Relaxed structures from a DFT study of an O vacancy holding one H in amorphous In-Zn oxide (In:Zn = 1:3)

They can include metastable forms and reference structures, such as a clean host or a free molecule. Learned potentials proposed many of the starting structures, and made any amorphous part.

A periodic cell (HIn18O80Zn54, charge +1), relaxed in r2SCAN:
153
Lattice="12.4634 0 0 0 12.4634 0 0 0 12.4634" pbc="T T T"
O 10.499 3.372 0.099
Zn 7.547 10.942 0.059
O 10.422 6.969 0.199
O 3.457 3.698 0.269
Zn 7.793 7.705 0.424
Zn 4.336 1.975 0.685
Zn 7.331 4.795 0.837
Zn 10.993 5.044 0.939
Zn 4.199 5.39 0.888
O 0.862 2.036 1.013
In 10.524 9.095 1.026
O 6.175 11.884 0.978
Zn 1.723 4.068 1.193
Zn 2.904 8.113 1.185
O 4.898 8.749 1.174
Zn 0.781 10.432 1.287
In 4.334 10.916 1.293
O 3.233 0.354 1.39
Zn 9.156 2.751 1.433
O 0.103 8.473 1.383
Zn 9.975 12.132 1.357
O 8.913 10.434 1.482
O 2.684 6.3 1.747
O 8.934 4.624 1.942
O 2.494 9.888 1.909
O 5.829 5.501 1.951
Zn 6.733 0.877 2.073
O 11.592 11.143 2.051
O 8.785 1.03 2.253
O 5.305 2.186 2.297
O 7.851 7.575 2.3
O 11.471 5.822 2.717
Zn 0.379 1.961 2.832
H 11.074 2.707 2.8
In 5.763 7.601 2.817
O 10.228 8.378 3.03
O 1.467 3.579 3.135
Zn 5.42 3.963 3.079
In 9.38 6.286 3.055
Zn 3.628 0.783 3.215
In 12.236 7.807 3.46
In 8.511 9.495 3.496
O 4.096 11.343 3.537
Zn 3.03 6.414 3.677
O 6.471 9.491 3.693
Zn 0.33 4.936 3.868
O 3.934 8.168 4.05
O 6.628 0.515 4.114
In 2.706 9.861 4.084
In 11.536 11.325 4.119
O 3.917 4.78 4.186
O 0.532 9.713 4.243
Zn 5.817 11.237 4.349
In 8.638 0.673 4.382
O 12.252 0.909 4.358
Zn 10.932 2.642 4.431
O 1.269 6.608 4.432
O 9.392 11.224 4.513
Zn 2.674 3.382 4.706
O 6.341 3.653 4.799
O 3.564 1.616 4.892
O 6.126 6.873 4.866
O 8.875 5.548 4.97
Zn 5.578 1.871 5.1
O 9.32 2.281 5.406
O 11.824 4.07 5.379
O 11.364 7.273 5.386
Zn 5.466 8.705 5.424
Zn 5.273 5.226 5.506
Zn 8.073 3.828 5.56
Zn 10.64 5.5 5.797
Zn 7.796 6.984 5.82
O 8.722 8.724 5.752
O 6.192 10.617 6.114
O 11.772 11.416 6.247
Zn 0.162 0.737 6.279
Zn 0.679 7.004 6.272
Zn 0.501 9.905 6.288
O 2.451 10.023 6.258
O 2.018 3.298 6.544
In 8.173 10.534 6.779
O 5.435 1.675 6.981
Zn 0.085 3.38 7.065
In 10.338 8.148 7.162
In 3.369 1.452 7.25
O 4.837 8.546 7.27
O 4.754 5.076 7.389
Zn 2.957 8.464 7.424
O 11.426 1.813 7.531
O 12.387 8.535 7.457
O 8.75 0.033 7.56
O 7.921 3.599 7.55
O 10.318 6.082 7.604
O 2.049 6.744 7.625
O 1.526 0.469 7.669
O 7.364 6.656 7.683
Zn 9.252 2.018 7.788
Zn 5.281 10.484 7.848
Zn 10.658 11.78 7.833
Zn 5.378 6.798 7.95
Zn 2.302 11.148 8.014
In 2.632 4.695 8.065
O 9.855 9.99 8.073
In 5.818 3.28 8.203
Zn 8.614 5.29 8.334
O 4.051 11.828 8.469
O 0.412 4.321 8.728
O 7.093 10.191 8.673
O 3.672 2.888 8.753
Zn 7.349 8.223 8.97
Zn 0.122 1.276 9.084
Zn 11.426 5.544 9.139
Zn 0.832 8.071 9.089
O 2.127 9.517 9.093
Zn 7.535 12.175 9.185
O 9.146 7.859 9.607
O 11.394 12.225 9.571
O 8.943 2.033 9.808
O 5.736 7.495 9.769
O 6.221 0.846 9.903
O 9.697 4.981 9.963
O 5.864 3.889 10.235
O 2.676 4.914 10.2
O 12.307 6.936 10.165
In 9.361 9.792 10.191
Zn 4.609 12.331 10.302
Zn 9.825 0.584 10.626
Zn 3.866 3.302 10.685
Zn 0.911 4.086 10.659
Zn 6.044 5.746 10.745
O 0.721 2.052 10.75
Zn 6.922 2.221 10.927
O 8.537 11.569 10.859
Zn 2.911 6.54 11.019
Zn 9.412 6.577 11.022
Zn 2.418 9.942 10.973
Zn 9.258 3.5 11.059
O 3.786 1.34 11.335
Zn 11.875 11.379 11.266
In 5.308 8.638 11.514
O 10.973 9.699 11.54
O 4.248 10.524 11.457
O 7.365 9.144 11.736
O 2.102 8.099 11.753
O 7.624 6.096 11.86
O 4.631 6.574 11.868
O 1.243 11.278 11.928
In 1.945 0.81 12.171
Zn 11.82 2.078 12.247
In 0.149 7.144 12.185
O 10.86 0.377 12.263
O 7.708 3.021 12.441
O 0.457 5.012 12.413

A periodic cell (HIn18O80Zn54, charge +1), relaxed in HSE06:
153
Lattice="12.4634 0 0 0 12.4634 0 0 0 12.4634" pbc="T T T"
Zn 7.539 10.896 0.03
O 10.51 3.383 0.089
O 10.443 6.973 0.207
O 3.463 3.71 0.277
Zn 7.732 7.702 0.439
Zn 4.314 1.99 0.698
Zn 7.34 4.788 0.857
Zn 11.01 5.044 0.945
Zn 4.215 5.395 0.915
O 0.871 2.039 1.005
In 10.541 9.074 1.019
O 6.182 11.833 0.999
Zn 1.735 4.111 1.201
Zn 2.889 8.104 1.194
O 4.871 8.722 1.205
Zn 0.785 10.425 1.285
In 4.328 10.904 1.295
Zn 9.975 12.111 1.347
O 3.247 0.352 1.391
Zn 9.149 2.751 1.4
O 0.11 8.458 1.386
O 8.937 10.396 1.442
O 2.673 6.283 1.748
O 2.494 9.888 1.918
O 8.938 4.614 1.962
O 5.835 5.497 1.98
O 11.604 11.152 2.043
Zn 6.722 0.854 2.061
O 8.78 1.024 2.224
O 5.307 2.175 2.303
O 7.852 7.561 2.312
O 11.457 5.823 2.726
Zn 0.363 1.99 2.819
H 11.083 2.71 2.823
In 5.774 7.611 2.837
O 10.229 8.37 3.016
O 1.457 3.593 3.142
Zn 5.423 3.951 3.1
In 9.377 6.281 3.052
Zn 3.674 0.777 3.224
In 12.232 7.806 3.445
In 8.53 9.5 3.468
O 4.098 11.331 3.539
Zn 3.023 6.412 3.673
O 6.502 9.495 3.672
Zn 0.308 4.938 3.88
O 6.636 0.513 4.12
O 3.932 8.171 4.051
In 2.709 9.858 4.076
In 11.558 11.339 4.098
O 3.912 4.783 4.188
O 0.537 9.715 4.219
In 8.644 0.663 4.331
Zn 5.835 11.226 4.325
O 12.267 0.909 4.351
O 1.26 6.616 4.416
O 9.426 11.241 4.43
Zn 10.943 2.618 4.481
Zn 2.675 3.378 4.707
O 6.329 3.655 4.826
O 3.576 1.62 4.907
O 6.126 6.895 4.88
O 8.864 5.563 4.967
Zn 5.595 1.859 5.131
O 9.292 2.254 5.384
O 11.81 4.078 5.4
O 11.365 7.263 5.352
Zn 5.45 8.713 5.427
Zn 8.076 3.826 5.545
Zn 5.263 5.246 5.497
O 8.728 8.753 5.726
Zn 10.62 5.505 5.799
Zn 7.795 7.003 5.836
O 6.19 10.601 6.096
Zn 0.691 7.003 6.25
O 2.453 10.033 6.242
O 11.774 11.418 6.223
Zn 0.18 0.728 6.273
Zn 0.511 9.921 6.257
O 2.016 3.32 6.552
In 8.144 10.506 6.804
O 5.432 1.706 7.016
Zn 0.08 3.385 7.086
In 10.362 8.17 7.058
In 3.369 1.488 7.252
O 4.809 8.558 7.269
O 4.749 5.121 7.386
Zn 2.938 8.476 7.432
O 12.396 8.535 7.405
O 11.443 1.794 7.52
O 7.915 3.625 7.545
O 10.31 6.14 7.594
O 2.042 6.747 7.622
O 8.738 12.46 7.576
O 1.553 0.48 7.657
O 7.383 6.717 7.709
Zn 9.178 1.995 7.802
Zn 5.267 10.481 7.83
Zn 10.646 11.787 7.796
Zn 5.407 6.84 7.953
O 9.875 9.96 8.039
Zn 2.331 11.16 7.999
In 2.619 4.714 8.066
In 5.798 3.36 8.162
Zn 8.615 5.327 8.328
O 4.064 11.831 8.483
O 3.672 2.924 8.731
O 0.391 4.35 8.73
O 7.071 10.18 8.651
Zn 0.116 1.243 9.079
Zn 11.411 5.587 9.133
Zn 0.806 8.091 9.06
Zn 7.349 8.255 9.096
O 2.1 9.536 9.089
Zn 7.532 12.077 9.232
O 11.379 12.185 9.56
O 9.128 7.888 9.711
O 8.936 2.027 9.818
O 5.704 7.49 9.789
O 6.268 0.726 10.039
O 9.69 4.996 9.955
O 5.872 3.884 10.204
O 2.661 4.901 10.194
O 12.292 6.974 10.16
In 9.569 9.791 10.152
Zn 4.599 12.317 10.326
Zn 9.808 0.555 10.61
Zn 0.9 4.071 10.649
O 0.709 2.035 10.743
Zn 3.866 3.3 10.672
Zn 6.042 5.744 10.757
O 8.61 11.47 10.85
Zn 6.937 2.23 10.884
Zn 2.899 6.508 11.044
Zn 2.392 9.935 10.974
Zn 9.266 3.509 11.051
Zn 9.397 6.559 11.062
O 3.769 1.352 11.331
Zn 11.898 11.427 11.296
In 5.245 8.614 11.541
O 4.215 10.495 11.487
O 11.089 9.69 11.561
O 2.096 8.085 11.755
O 7.256 9.114 11.765
O 7.613 6.085 11.881
O 4.619 6.556 11.878
O 1.26 11.304 11.938
In 1.954 0.821 12.183
In 0.142 7.156 12.168
O 10.843 0.391 12.254
Zn 11.824 2.077 12.254
O 7.712 3.033 12.421
O 0.46 5.034 12.402

A periodic cell (HIn18O80Zn54, charge +1), relaxed in r2SCAN:
153
Lattice="12.4634 0 0 0 12.4634 0 0 0 12.4634" pbc="T T T"
Zn 7.541 10.929 -0.001
O 10.375 3.544 0.131
O 3.389 3.763 0.253
O 10.397 7.09 0.255
Zn 7.823 7.756 0.528
Zn 4.189 2.082 0.803
Zn 7.183 4.741 0.841
Zn 11.162 5.17 0.803
O 0.737 2.298 0.855
Zn 4.142 5.412 0.962
In 10.595 9.237 1.047
O 6.128 11.87 0.974
Zn 1.658 4.26 1.183
Zn 2.729 8.123 1.219
O 4.768 8.653 1.25
Zn 9.967 12.175 1.216
Zn 9.009 2.738 1.304
Zn 0.807 10.578 1.278
O 0.158 8.469 1.391
O 8.908 10.439 1.415
In 4.392 10.821 1.359
O 2.876 0.742 1.685
O 2.549 6.282 1.73
O 2.493 9.98 1.88
O 11.608 11.267 1.945
O 8.729 0.996 2.04
O 5.768 5.549 1.997
Zn 6.724 0.862 2.078
O 8.339 4.215 2.339
O 5.276 2.172 2.369
O 8.018 7.508 2.419
Zn 1.319 1.687 2.589
O 11.28 5.707 2.702
In 5.732 7.575 2.846
O 1.547 3.566 3.113
In 9.2 5.885 3.072
Zn 5.535 3.967 3.159
O 10.492 8.96 3.184
Zn 3.908 0.884 3.396
In 12.195 7.682 3.395
In 8.473 9.416 3.514
O 4.17 11.401 3.5
O 6.42 9.492 3.574
Zn 2.928 6.406 3.664
Zn 0.191 4.673 3.897
H 12.048 0.979 3.98
In 11.302 10.892 4.002
O 6.803 0.566 4.115
O 0.522 0.704 4.089
O 3.937 4.837 4.108
O 3.837 8.173 4.069
In 2.709 9.937 4.059
In 8.927 0.759 4.201
O 0.593 9.59 4.2
Zn 5.968 11.293 4.26
O 1.141 6.405 4.363
O 9.182 11.151 4.63
Zn 2.796 3.401 4.724
O 6.076 6.939 4.89
O 6.215 3.713 4.969
O 8.781 5.567 5.077
O 3.769 1.657 5.175
Zn 5.879 1.82 5.309
O 11.556 3.916 5.333
O 11.292 7.172 5.292
Zn 5.397 8.77 5.399
Zn 5.15 5.335 5.516
Zn 10.685 2.196 5.554
Zn 7.963 3.925 5.681
O 8.665 8.71 5.699
O 8.783 2.182 5.854
Zn 10.574 5.444 5.851
Zn 7.718 7.022 5.89
O 6.129 10.617 6.042
O 11.785 11.464 6.04
Zn 0.574 0.559 6.066
Zn 0.656 6.949 6.173
Zn 0.529 9.962 6.202
O 2.476 10.135 6.236
O 1.894 3.822 6.341
In 8.151 10.575 6.686
Zn 0.145 3.469 7
In 10.349 8.18 6.96
O 5.839 1.673 7.243
O 11.768 1.685 7.151
Zn 2.906 8.5 7.315
O 12.399 8.543 7.283
O 4.772 8.598 7.26
In 3.751 1.205 7.403
O 4.647 5.271 7.405
O 1.719 0.468 7.632
O 10.257 6.172 7.604
O 1.982 6.835 7.609
Zn 10.646 11.891 7.627
O 7.705 3.864 7.697
O 8.684 12.409 7.725
Zn 8.293 1.895 7.819
O 7.349 6.83 7.767
Zn 5.28 10.459 7.817
O 9.943 9.998 7.935
In 2.572 4.79 8.031
Zn 5.391 6.938 8.017
Zn 2.336 11.137 8.055
In 5.681 3.562 8.183
Zn 8.566 5.462 8.419
O 3.639 2.902 8.627
O 7.065 10.142 8.578
O 4.119 11.822 8.55
O 0.316 4.377 8.696
Zn 0.213 1.233 8.912
Zn 0.826 8.089 8.939
Zn 11.36 5.615 9.123
O 2.089 9.555 9.101
Zn 7.372 8.324 9.187
Zn 7.503 11.895 9.338
O 11.384 12.243 9.432
O 8.722 2.046 9.806
O 9.141 7.94 9.787
O 5.73 7.497 9.853
O 9.665 5.055 10.01
O 12.197 7.087 10.047
In 9.835 9.811 10.042
O 2.619 4.886 10.155
O 6.292 0.491 10.289
O 5.75 3.884 10.277
Zn 9.754 0.587 10.439
Zn 4.59 12.198 10.527
O 0.616 2.085 10.615
Zn 0.828 4.103 10.595
Zn 3.811 3.305 10.669
Zn 6.021 5.739 10.818
Zn 6.812 2.17 10.865
O 8.732 11.379 10.857
Zn 9.113 3.552 11.011
Zn 2.349 9.978 10.981
Zn 2.817 6.478 11.065
Zn 9.352 6.603 11.124
Zn 11.931 11.546 11.212
O 3.763 1.357 11.402
O 11.31 9.699 11.54
In 5.188 8.558 11.603
O 4.173 10.488 11.558
O 2.097 8.122 11.724
O 4.546 6.509 11.883
O 7.167 9.112 11.885
O 1.28 11.423 11.912
O 7.59 6.109 11.98
In 0.06 7.396 12.025
O 10.812 0.481 12.107
In 1.851 0.995 12.111
Zn 11.674 2.21 12.168
O 7.609 3.076 12.336
O 0.443 5.192 12.282

A periodic cell (HIn18O80Zn54, charge +1), relaxed in HSE06:
153
Lattice="12.4634 0 0 0 12.4634 0 0 0 12.4634" pbc="T T T"
Zn 7.551 10.915 0.008
O 10.383 3.544 0.124
O 3.399 3.775 0.254
O 10.397 7.103 0.252
Zn 7.826 7.744 0.544
Zn 4.162 2.091 0.827
O 0.739 2.313 0.843
Zn 7.198 4.739 0.847
Zn 11.161 5.174 0.802
Zn 4.159 5.425 0.966
In 10.61 9.245 1.049
O 6.127 11.845 0.995
Zn 1.668 4.274 1.181
Zn 2.734 8.116 1.203
Zn 9.979 12.178 1.231
Zn 9.008 2.733 1.293
O 4.782 8.616 1.255
Zn 0.822 10.577 1.283
O 0.15 8.465 1.388
O 8.929 10.428 1.411
In 4.438 10.754 1.378
O 2.843 0.785 1.71
O 2.559 6.279 1.724
O 2.514 9.973 1.876
O 8.724 0.993 2.032
O 5.776 5.548 2.011
O 11.619 11.263 1.955
Zn 6.727 0.847 2.093
O 8.367 4.223 2.326
O 5.281 2.162 2.373
O 8.03 7.499 2.438
Zn 1.288 1.72 2.593
O 11.261 5.724 2.703
In 5.747 7.569 2.862
O 1.528 3.592 3.118
In 9.196 5.879 3.083
Zn 5.521 3.958 3.168
O 10.496 8.973 3.184
Zn 3.904 0.863 3.395
In 12.184 7.697 3.394
In 8.482 9.414 3.513
O 6.438 9.488 3.545
O 4.177 11.38 3.495
Zn 2.921 6.403 3.658
Zn 0.176 4.698 3.906
H 12.035 0.951 3.977
In 2.71 9.928 4.049
In 11.289 10.901 4.001
O 6.825 0.557 4.127
O 0.516 0.724 4.093
O 3.932 4.84 4.114
O 3.84 8.178 4.062
In 8.957 0.753 4.199
O 0.597 9.606 4.176
O 1.133 6.437 4.347
Zn 5.983 11.284 4.255
O 9.173 11.135 4.628
Zn 2.785 3.408 4.733
O 6.071 6.946 4.898
O 6.21 3.712 4.973
O 8.767 5.559 5.074
O 3.755 1.656 5.17
Zn 5.877 1.816 5.307
O 11.548 3.941 5.346
O 11.293 7.178 5.284
Zn 5.379 8.764 5.403
Zn 10.701 2.2 5.529
Zn 5.149 5.332 5.517
Zn 7.956 3.906 5.691
O 8.674 8.709 5.704
Zn 10.552 5.462 5.849
O 8.796 2.182 5.868
Zn 7.72 7.025 5.89
O 6.143 10.589 6.028
O 11.783 11.454 6.034
Zn 0.561 0.559 6.067
Zn 0.666 6.952 6.167
Zn 0.534 9.96 6.172
O 2.476 10.131 6.22
O 1.885 3.869 6.344
In 8.153 10.564 6.686
In 10.361 8.19 6.937
Zn 0.141 3.491 7.004
O 11.785 1.704 7.148
O 5.805 1.682 7.239
Zn 2.896 8.514 7.341
O 12.403 8.546 7.259
O 4.758 8.598 7.266
In 3.742 1.214 7.402
O 4.646 5.269 7.411
O 1.73 0.469 7.621
O 10.249 6.202 7.599
O 1.979 6.839 7.616
Zn 10.644 11.862 7.631
O 7.689 3.866 7.709
O 8.686 12.386 7.721
Zn 8.34 1.899 7.817
O 7.342 6.833 7.763
Zn 5.286 10.46 7.802
O 9.944 9.973 7.947
In 2.574 4.8 8.033
Zn 5.391 6.941 8.016
Zn 2.358 11.14 8.038
In 5.672 3.559 8.175
Zn 8.564 5.464 8.408
O 4.13 11.83 8.542
O 3.631 2.908 8.614
O 7.066 10.141 8.562
O 0.298 4.396 8.703
Zn 0.216 1.226 8.906
Zn 0.807 8.103 8.928
Zn 11.349 5.643 9.122
O 2.074 9.571 9.101
Zn 7.365 8.324 9.174
Zn 7.504 11.885 9.338
O 11.394 12.236 9.427
O 8.742 2.036 9.804
O 9.112 7.954 9.823
O 5.727 7.494 9.856
O 9.658 5.061 10.004
In 9.838 9.798 10.049
O 2.615 4.88 10.147
O 12.179 7.118 10.052
O 6.302 0.478 10.309
O 5.747 3.878 10.262
Zn 9.76 0.563 10.436
Zn 4.594 12.2 10.536
O 0.62 2.077 10.616
Zn 0.829 4.095 10.585
Zn 3.813 3.297 10.662
Zn 6.827 2.171 10.846
Zn 6.02 5.736 10.818
O 8.737 11.36 10.847
Zn 9.125 3.55 11.005
Zn 2.354 9.971 10.987
Zn 2.808 6.459 11.082
Zn 9.344 6.598 11.127
Zn 11.935 11.549 11.216
O 3.745 1.351 11.414
O 11.3 9.712 11.542
In 5.197 8.544 11.603
O 4.182 10.458 11.565
O 2.078 8.112 11.72
O 4.542 6.513 11.875
O 7.149 9.103 11.921
O 1.285 11.435 11.917
O 7.583 6.109 11.987
In 0.049 7.396 12.025
O 10.812 0.478 12.109
In 1.846 0.999 12.126
Zn 11.675 2.203 12.168
O 7.617 3.081 12.322
O 0.439 5.21 12.278

A periodic cell (HIn18O80Zn54, charge +1), relaxed in r2SCAN:
153
Lattice="12.4634 0 0 0 12.4634 0 0 0 12.4634" pbc="T T T"
O 10.467 3.454 0.069
O 10.48 6.955 0.178
O 3.296 3.713 0.299
Zn 7.654 7.748 0.392
Zn 4.264 2.104 0.787
Zn 7.176 4.795 0.807
Zn 11.128 5.059 0.875
Zn 4.053 5.397 0.922
In 10.554 9.056 0.958
O 6.211 11.805 1.015
O 0.68 1.979 1.115
Zn 2.843 8.154 1.211
O 4.814 8.784 1.199
Zn 0.768 10.414 1.195
Zn 10.049 12.027 1.169
Zn 9.006 2.855 1.276
Zn 1.594 3.952 1.262
In 4.296 10.963 1.341
O 0.136 8.432 1.357
O 8.933 10.415 1.366
O 3.281 0.497 1.538
O 2.56 6.356 1.741
O 5.718 2.586 1.899
O 5.721 5.626 1.911
O 2.46 9.957 1.895
O 11.597 11.086 1.948
Zn 6.37 0.865 2.053
O 8.6 4.521 2.117
O 9.392 1.196 2.325
O 7.812 7.608 2.258
H 10.271 1.462 2.702
O 11.401 5.715 2.698
In 5.72 7.642 2.801
O 10.211 8.318 2.942
In 9.311 6.24 2.968
Zn 0.325 1.815 3.052
Zn 5.527 4.08 3.088
O 1.397 3.478 3.196
In 12.205 7.728 3.411
In 8.532 9.496 3.441
Zn 3.004 0.509 3.544
O 4.064 11.313 3.586
Zn 2.957 6.399 3.653
O 6.471 9.537 3.667
Zn 0.226 4.812 3.939
O 6.681 0.594 3.991
O 3.873 8.162 4.041
In 11.694 11.399 3.995
O 1.077 0.287 4.118
O 3.913 4.786 4.098
In 2.632 9.842 4.075
O 0.492 9.616 4.207
Zn 5.832 11.3 4.298
In 8.694 0.66 4.416
O 1.198 6.506 4.413
O 9.456 11.223 4.395
Zn 2.739 3.361 4.702
O 6.277 3.71 4.847
O 8.805 5.644 4.943
O 6.095 6.933 4.859
O 3.656 1.595 5.071
Zn 5.637 1.893 5.13
Zn 11.023 2.2 5.136
O 11.336 7.251 5.336
O 11.626 4.027 5.385
Zn 5.441 8.781 5.36
Zn 8.05 3.933 5.495
Zn 5.183 5.321 5.464
O 9.089 2.255 5.636
O 8.713 8.776 5.673
Zn 10.549 5.511 5.785
Zn 7.75 7.06 5.831
Zn 0.698 0.597 6.043
O 6.195 10.727 6.079
O 11.865 11.509 6.106
Zn 0.66 6.973 6.234
Zn 0.453 9.907 6.238
O 2.413 10.049 6.248
O 1.913 3.743 6.375
In 8.166 10.533 6.755
Zn 0.125 3.464 7.027
In 10.348 8.195 7.024
O 5.76 1.689 7.056
O 11.799 1.661 7.073
O 4.809 8.615 7.2
Zn 2.937 8.468 7.346
In 3.733 1.196 7.376
O 4.711 5.237 7.361
O 12.387 8.535 7.409
O 7.784 3.828 7.533
O 8.704 0.025 7.556
O 10.307 6.166 7.591
O 2.01 6.801 7.64
Zn 10.695 12.005 7.605
O 1.742 0.459 7.693
Zn 8.565 1.995 7.713
O 7.397 6.852 7.727
Zn 5.307 10.456 7.817
Zn 5.436 6.931 7.935
O 9.961 10.074 7.926
In 2.619 4.753 8.019
Zn 2.342 11.102 8.034
In 5.749 3.503 8.114
Zn 8.596 5.442 8.339
O 4.128 11.804 8.511
O 3.689 2.887 8.603
O 7.098 10.174 8.619
O 0.339 4.282 8.758
Zn 0.282 1.264 8.935
Zn 0.854 8.053 9.028
Zn 11.41 5.581 9.115
O 2.134 9.517 9.1
Zn 7.359 8.316 9.245
Zn 7.49 12.022 9.249
O 11.398 12.317 9.429
O 8.806 2.074 9.714
O 9.184 7.958 9.719
O 5.662 7.522 9.788
O 9.678 5.054 9.937
In 9.742 9.874 10.026
O 6.243 0.645 10.116
O 2.678 4.861 10.148
O 12.345 6.936 10.141
O 5.78 3.894 10.207
Zn 9.783 0.632 10.446
Zn 4.583 12.261 10.459
Zn 3.826 3.241 10.616
Zn 0.901 4.046 10.64
O 0.708 2.02 10.732
Zn 6.864 2.232 10.832
Zn 5.992 5.753 10.755
O 8.661 11.477 10.799
Zn 9.217 3.553 10.968
Zn 2.888 6.494 10.978
Zn 2.351 9.972 10.97
Zn 9.394 6.601 11.065
Zn 11.938 11.543 11.173
O 3.746 1.37 11.368
In 5.138 8.623 11.545
O 11.19 9.763 11.52
O 4.165 10.563 11.517
O 2.15 8.104 11.718
O 7.164 9.14 11.694
O 7.589 6.112 11.852
O 4.573 6.535 11.879
O 1.26 11.361 11.913
O 10.795 0.442 12.115
In 0.21 7.145 12.148
Zn 11.769 2.12 12.206
In 1.93 0.885 12.287
O 7.723 3.111 12.271
O 0.485 4.994 12.383
Zn 7.551 10.907 12.41

A periodic cell (HIn18O80Zn54, charge +1), relaxed in HSE06:
153
Lattice="12.4634 0 0 0 12.4634 0 0 0 12.4634" pbc="T T T"
O 10.487 3.457 0.046
O 10.482 6.967 0.177
O 3.307 3.724 0.303
Zn 7.64 7.737 0.405
Zn 4.244 2.106 0.799
Zn 7.199 4.791 0.82
Zn 11.125 5.069 0.871
Zn 4.076 5.401 0.941
In 10.565 9.055 0.959
O 6.2 11.788 1.036
O 0.706 1.983 1.098
Zn 2.85 8.144 1.202
O 4.819 8.771 1.211
Zn 0.777 10.405 1.19
Zn 10.069 12.024 1.178
Zn 9.032 2.862 1.254
Zn 1.603 3.975 1.257
In 4.294 10.951 1.343
O 0.132 8.425 1.351
O 8.952 10.404 1.353
O 3.284 0.482 1.535
O 2.572 6.35 1.741
O 5.703 2.567 1.913
O 5.74 5.628 1.93
O 2.469 9.949 1.894
O 11.614 11.088 1.949
Zn 6.36 0.849 2.077
O 8.65 4.536 2.096
O 9.389 1.201 2.318
O 7.821 7.601 2.27
H 10.259 1.459 2.704
O 11.393 5.729 2.697
In 5.737 7.648 2.814
O 10.211 8.321 2.935
Zn 0.341 1.817 3.032
In 9.315 6.246 2.975
Zn 5.524 4.071 3.092
O 1.387 3.491 3.195
In 12.199 7.736 3.401
In 8.549 9.506 3.429
Zn 3.013 0.494 3.559
O 4.066 11.298 3.591
Zn 2.953 6.398 3.65
O 6.501 9.535 3.657
Zn 0.211 4.82 3.941
O 6.693 0.581 4.011
O 3.88 8.165 4.037
In 11.709 11.425 3.985
O 1.082 0.294 4.117
O 3.915 4.789 4.099
In 2.637 9.831 4.064
O 0.501 9.626 4.183
O 9.486 11.235 4.331
Zn 5.845 11.282 4.292
In 8.705 0.648 4.401
O 1.191 6.526 4.395
Zn 2.735 3.37 4.708
O 6.272 3.708 4.855
O 8.795 5.644 4.938
O 6.095 6.946 4.867
O 3.658 1.602 5.087
Zn 5.644 1.889 5.148
Zn 11.006 2.209 5.173
O 11.337 7.256 5.317
O 11.608 4.042 5.388
Zn 5.428 8.778 5.366
Zn 8.044 3.925 5.503
Zn 5.184 5.325 5.459
O 9.062 2.226 5.64
O 8.722 8.795 5.678
Zn 10.536 5.529 5.784
Zn 7.756 7.071 5.832
Zn 0.698 0.594 6.047
O 6.196 10.695 6.075
O 11.857 11.511 6.098
Zn 0.67 6.972 6.218
Zn 0.462 9.918 6.202
O 2.416 10.056 6.233
O 1.904 3.821 6.363
In 8.142 10.503 6.797
Zn 0.131 3.494 7.024
In 10.367 8.211 6.981
O 5.759 1.701 7.078
O 11.828 1.686 7.068
O 4.788 8.614 7.206
In 3.741 1.204 7.385
O 4.711 5.247 7.361
Zn 2.92 8.487 7.36
O 12.392 8.544 7.369
O 7.774 3.829 7.538
O 10.297 6.206 7.584
O 2.004 6.811 7.644
Zn 10.685 11.954 7.612
O 8.697 12.45 7.561
O 1.76 0.469 7.685
Zn 8.538 1.973 7.714
O 7.393 6.866 7.728
Zn 5.294 10.451 7.809
Zn 5.438 6.943 7.938
O 9.949 10.038 7.949
In 2.621 4.773 8.017
Zn 2.357 11.112 8.021
In 5.74 3.524 8.103
Zn 8.594 5.454 8.328
O 4.135 11.817 8.508
O 3.686 2.902 8.578
O 7.072 10.164 8.629
O 0.321 4.308 8.758
Zn 0.279 1.26 8.925
Zn 0.831 8.068 9.005
Zn 11.395 5.608 9.112
O 2.11 9.537 9.096
Zn 7.342 8.313 9.27
Zn 7.49 11.993 9.278
O 11.405 12.307 9.419
O 8.802 2.051 9.713
O 5.642 7.516 9.8
O 9.145 7.961 9.78
O 9.668 5.052 9.928
In 9.76 9.845 10.045
O 2.673 4.856 10.135
O 12.317 6.976 10.136
O 6.262 0.607 10.179
O 5.778 3.888 10.191
Zn 9.784 0.602 10.437
Zn 4.582 12.256 10.47
Zn 3.824 3.235 10.599
Zn 0.896 4.044 10.627
O 0.71 2.017 10.724
Zn 6.872 2.235 10.819
Zn 5.987 5.75 10.764
O 8.68 11.442 10.8
Zn 9.229 3.538 10.952
Zn 2.887 6.472 11
Zn 2.346 9.96 10.971
Zn 9.382 6.577 11.081
Zn 11.94 11.547 11.175
O 3.731 1.371 11.363
O 11.201 9.765 11.526
O 4.159 10.54 11.523
In 5.13 8.613 11.56
O 2.136 8.09 11.714
O 7.132 9.131 11.721
O 7.578 6.106 11.863
O 4.57 6.537 11.888
O 1.265 11.37 11.91
O 10.794 0.442 12.11
In 0.194 7.155 12.133
Zn 11.783 2.11 12.206
In 1.935 0.88 12.284
O 7.734 3.109 12.267
O 0.484 5.019 12.373
Zn 7.546 10.891 12.424
